Relaxed surfaces of Sc5HfN6 (C2/m)

Miller indices refer to the conventional cell with roughly a = 10.1 Å, b = 4.5 Å, c = 6.4 Å, beta = 108.4°. A slab's termination, or an adsorbate's site, needn't be the most stable one. Unless it was free, the lattice is the bulk crystal's, which may come from another functional.

A (20-1) slab with HfN3Sc2 beyond the crystal's formula (Hf3N15Sc12), relaxed in r2SCAN:
30
Lattice="4.4947 0 0 2.2473 6.7486 0 0 0 24.0059" pbc="T T F"
N 2.247 2.289 7.521
N 4.495 4.495 7.52
N 2.247 6.709 7.516
Sc 2.247 0.013 7.584
Sc 4.495 2.235 7.591
Hf 2.247 4.498 7.615
N 2.247 0.001 9.733
N 2.247 4.5 9.683
Sc 4.495 0.012 9.776
Sc 2.247 2.225 9.771
N 4.495 2.246 9.76
Sc 4.495 4.51 9.788
N 4.495 0.023 12.006
N 2.247 2.25 12.003
Hf 4.495 2.25 12.003
Sc 2.247 4.518 12.01
N 4.495 4.478 12
Sc 4.495 6.731 11.996
Sc 2.247 2.276 14.235
N 4.495 2.255 14.246
Sc 4.495 4.489 14.23
Sc 2.247 6.739 14.218
N 2.247 0 14.323
N 2.247 4.499 14.273
Hf 2.247 0.003 16.391
Sc 4.495 2.265 16.415
Sc 2.247 4.488 16.422
N 4.495 0.005 16.486
N 2.247 2.212 16.485
N 4.495 4.54 16.49

A (20-1) slab with N3Sc3 beyond the crystal's formula (Hf2N15Sc13), relaxed in r2SCAN:
30
Lattice="4.4947 0 0 2.2473 6.7486 0 0 0 24.065" pbc="T T F"
N 2.247 -0.001 7.561
Sc 4.495 0.018 7.585
Sc 2.247 2.231 7.587
N 4.495 2.249 7.563
N 2.247 4.498 7.605
Sc 4.495 4.498 7.58
Sc 2.247 0.016 9.784
Sc 4.495 2.233 9.783
N 2.247 2.274 9.766
Hf 2.247 4.497 9.784
N 4.495 4.497 9.762
N 2.247 6.724 9.764
Sc 0 0 12.032
N 2.247 0 12.032
Sc 2.247 2.237 12.026
N 2.247 4.501 12.003
Sc 4.495 4.512 12.039
N 4.495 2.247 12.061
N 4.495 0.025 14.301
N 2.247 2.252 14.303
Hf 4.495 2.251 14.281
Sc 2.247 4.516 14.282
N 4.495 4.475 14.299
Sc 4.495 6.732 14.281
N 2.247 0.001 16.504
Sc 2.247 2.251 16.485
N 4.495 2.25 16.46
N 2.247 4.499 16.502
Sc 4.495 4.518 16.478
Sc 2.247 6.73 16.48

A (20-1) slab with N2Sc6 beyond the crystal's formula (Hf4N26Sc26), relaxed in r2SCAN:
56
Lattice="7.1129 0 0 -2.8402 8.5288 0 0 0 24.065" pbc="T T F"
N 2.127 0.703 7.542
N -0.706 2.139 7.54
Sc 7.067 0.106 7.598
Sc 4.267 1.421 7.624
Sc 1.468 2.736 7.602
N 3.562 3.573 7.566
Sc 5.642 4.115 7.575
Sc 2.846 5.684 7.596
Sc 0.053 7.256 7.575
N 2.132 7.798 7.563
N 5.675 4.264 9.733
N 2.849 5.685 9.733
N 0.023 7.106 9.731
N 4.25 8.517 9.748
Sc 2.114 0.7 9.826
N 4.266 1.421 9.768
Sc -0.69 2.142 9.823
N 1.444 2.854 9.751
Hf 3.552 3.555 9.811
Hf 2.145 7.816 9.81
Sc 0.681 4.967 9.866
Sc -2.098 6.404 9.863
Sc 0 0 12.032
Sc 4.273 1.418 12.029
N 6.402 2.133 12.044
Sc 1.418 2.836 12.028
N 3.559 3.557 12.014
Sc -1.42 4.264 12.032
Sc 2.855 5.693 12.037
N -2.129 6.396 12.021
Sc 0 7.111 12.036
N 2.142 7.816 12.005
N 2.131 0.713 12.06
N 0.714 4.972 12.051
Sc 6.37 2.125 14.202
Sc 3.592 3.561 14.199
Sc 4.963 6.387 14.242
Sc 2.159 7.829 14.239
N 0.022 0.011 14.317
Hf 2.128 0.712 14.255
N 4.25 1.422 14.334
N 1.424 2.844 14.332
N -1.402 4.265 14.332
Hf 0.721 4.974 14.254
N 2.828 5.675 14.314
N 0.006 7.108 14.297
Sc 0.006 7.108 16.441
N 2.14 0.731 16.502
Sc 4.22 1.272 16.49
Sc 1.427 2.844 16.469
Sc -1.37 4.414 16.49
N 0.71 4.956 16.499
Sc 2.804 5.792 16.463
N 4.979 6.389 16.525
N 2.146 7.826 16.523
Sc -2.794 8.423 16.467

A (20-1) slab with Sc6 beyond the crystal's formula (Hf6N36Sc36), relaxed in r2SCAN:
78
Lattice="7.1129 0 0 -2.8402 8.5288 0 0 0 28.5648" pbc="T T F"
N 2.122 0.701 7.542
N -0.709 2.133 7.539
Sc 0.03 0.14 7.581
Sc 4.24 1.493 7.602
Sc 1.447 2.754 7.615
N 3.569 3.565 7.567
Sc 5.672 4.121 7.584
Sc 2.873 5.573 7.57
Sc -0.019 7.235 7.582
N 5.677 4.267 9.733
N 2.849 5.69 9.733
N 0.023 7.108 9.731
N 4.241 8.511 9.737
Sc 2.128 0.706 9.823
N 4.27 1.419 9.776
Sc -0.698 2.135 9.823
N 1.444 2.854 9.762
Hf 3.551 3.55 9.816
Sc 0.692 4.975 9.863
Sc -2.115 6.403 9.86
Hf 2.144 7.816 9.852
Sc 4.276 1.433 12.042
N -0.709 2.133 12.032
Sc 1.415 2.835 12.042
N 3.56 3.557 12.015
Sc 2.861 5.68 12.047
N -2.13 6.396 12.017
Sc -0.009 7.109 12.044
N 2.142 7.817 11.99
Sc 0.006 0.007 12.052
N 2.133 0.709 12.06
Sc 5.689 4.257 12.054
N 0.711 4.976 12.051
N 0.025 0.009 14.277
Hf 2.135 0.711 14.282
N 4.245 1.413 14.288
Sc 6.386 2.126 14.286
N 1.424 2.844 14.285
Sc 3.577 3.559 14.277
N -1.393 4.272 14.28
Hf 0.715 4.975 14.282
N 2.823 5.678 14.284
Sc 4.966 6.392 14.288
N 0.006 7.107 14.28
Sc 2.157 7.825 14.278
N 2.137 0.713 16.505
Sc 4.264 1.415 16.513
Sc 1.439 2.842 16.521
N 3.56 3.555 16.547
Sc 5.682 4.271 16.518
N 0.719 4.975 16.513
Sc 2.853 5.693 16.51
Sc 0.014 7.116 16.523
N 2.139 7.818 16.533
Sc 4.267 8.518 16.523
N 6.401 2.134 16.575
N 4.983 6.394 16.55
Sc 2.142 0.716 18.742
Hf 6.398 2.135 18.713
Sc 3.545 3.548 18.705
Sc 0.738 4.976 18.702
Hf -2.121 6.401 18.749
Sc 2.128 7.816 18.742
N 0.001 0.003 18.789
N 4.301 1.44 18.828
N 1.407 2.843 18.834
N -1.419 4.261 18.832
N 2.865 5.684 18.832
N -0.014 7.097 18.803
Sc -0.017 7.197 20.95
N 2.148 0.721 21.023
Sc 4.24 1.282 20.984
Sc 1.449 2.715 20.982
Sc -1.443 4.378 20.995
Sc 2.87 5.83 20.98
N 4.974 6.385 20.998
N 2.139 7.818 21.026
Sc -2.81 8.458 20.963

A (20-1) slab with N4Sc6 beyond the crystal's formula (Hf4N28Sc26), relaxed in r2SCAN:
58
Lattice="7.1129 0 0 -2.8402 8.5288 0 0 0 24.065" pbc="T T F"
N 2.12 0.697 7.542
N 0.708 4.981 7.54
Sc -0.025 0.114 7.578
Sc 4.239 1.427 7.603
N 6.4 2.131 7.555
Sc 1.434 2.826 7.611
N 3.563 3.563 7.583
Sc -1.371 4.158 7.578
Sc 2.737 5.63 7.57
Sc 0.079 7.156 7.585
N 2.131 7.809 7.581
N 5.671 4.26 9.746
N 2.849 5.686 9.746
N 4.25 8.518 9.746
Sc 2.114 0.699 9.799
N 4.266 1.421 9.763
Sc -0.696 2.137 9.823
N 1.447 2.85 9.765
Hf 3.561 3.561 9.795
Sc 0.682 4.97 9.802
N 0.025 7.115 9.75
Hf 2.152 7.816 9.799
Sc -2.112 6.403 9.857
Sc 0 0 12.032
Sc 4.269 1.422 12.035
N -0.71 2.132 12.046
Sc 1.422 2.843 12.025
N 3.561 3.555 12.006
Sc -1.42 4.264 12.032
Sc 2.851 5.686 12.04
N -2.13 6.397 12.019
Sc 0.004 7.107 12.03
N 2.141 7.818 12.005
N 2.132 0.711 12.06
N 0.712 4.974 12.059
Sc 6.384 2.126 14.208
Sc 4.968 6.392 14.242
N 0.023 0.011 14.319
Hf 2.12 0.713 14.266
N 4.248 1.414 14.315
N 1.424 2.843 14.319
Sc 3.59 3.558 14.263
N -1.398 4.268 14.319
Hf 0.711 4.967 14.27
N 2.826 5.678 14.3
N 0.007 7.108 14.302
Sc 2.159 7.83 14.266
N 2.142 0.719 16.484
Sc 4.194 1.373 16.48
Sc 1.535 2.898 16.495
N 3.564 3.548 16.525
Sc 5.643 4.371 16.487
N 0.71 4.966 16.482
Sc 2.839 5.703 16.454
N -2.128 6.398 16.51
Sc 0.034 7.101 16.462
N 2.153 7.832 16.523
Sc 4.297 8.415 16.487

A (20-1) slab with Hf2N4Sc4 beyond the crystal's formula (Hf6N28Sc24), relaxed in r2SCAN:
58
Lattice="7.1129 0 0 -2.8402 8.5288 0 0 0 24.0059" pbc="T T F"
N 4.266 1.408 7.503
N 1.449 2.841 7.507
N 5.657 4.254 7.515
N 2.848 5.699 7.501
N 0.043 7.129 7.509
Sc 2.212 0.769 7.586
Sc -0.729 2.231 7.568
Hf 3.539 3.567 7.628
Sc 0.724 4.952 7.606
Sc -2.085 6.307 7.569
Hf 2.039 7.763 7.603
N -0.707 2.127 9.718
N 3.56 3.556 9.688
N -2.13 6.403 9.716
N 2.132 7.815 9.668
Sc 0.009 0.004 9.824
N 2.131 0.711 9.754
Sc 4.29 1.424 9.79
Sc 1.396 2.831 9.775
Sc -1.411 4.269 9.796
N 0.71 4.973 9.762
Sc 2.861 5.694 9.788
Sc -0.034 7.099 9.781
N 0.018 0.009 11.998
Hf 2.135 0.711 12.003
N 4.252 1.413 12.008
Sc 6.39 2.133 12
N 1.427 2.84 12.001
Sc 3.575 3.564 12.002
N -1.399 4.269 12.01
Hf 0.715 4.975 12.003
N 2.829 5.682 11.996
Sc 4.968 6.387 12.004
N 0.003 7.11 12.005
Sc 2.153 7.818 12.006
Sc 4.261 1.418 14.182
Sc 1.464 2.852 14.225
Sc 5.682 4.256 14.217
N 0.72 4.978 14.244
Sc 2.84 5.682 14.209
Sc 0.034 7.119 14.23
Sc 4.253 8.527 14.216
N 2.139 0.711 14.252
N -0.702 2.136 14.338
N 3.56 3.548 14.29
N 4.983 6.395 14.318
N 2.137 7.824 14.287
Sc 2.058 0.653 16.42
Hf -0.609 2.187 16.403
Sc 3.515 3.644 16.437
Sc 0.706 4.999 16.4
Hf -2.109 6.384 16.378
Sc 2.159 7.72 16.438
N 0.004 0.014 16.503
N 1.387 2.822 16.497
N 5.695 4.252 16.505
N 2.886 5.697 16.491
N -0.019 7.11 16.499
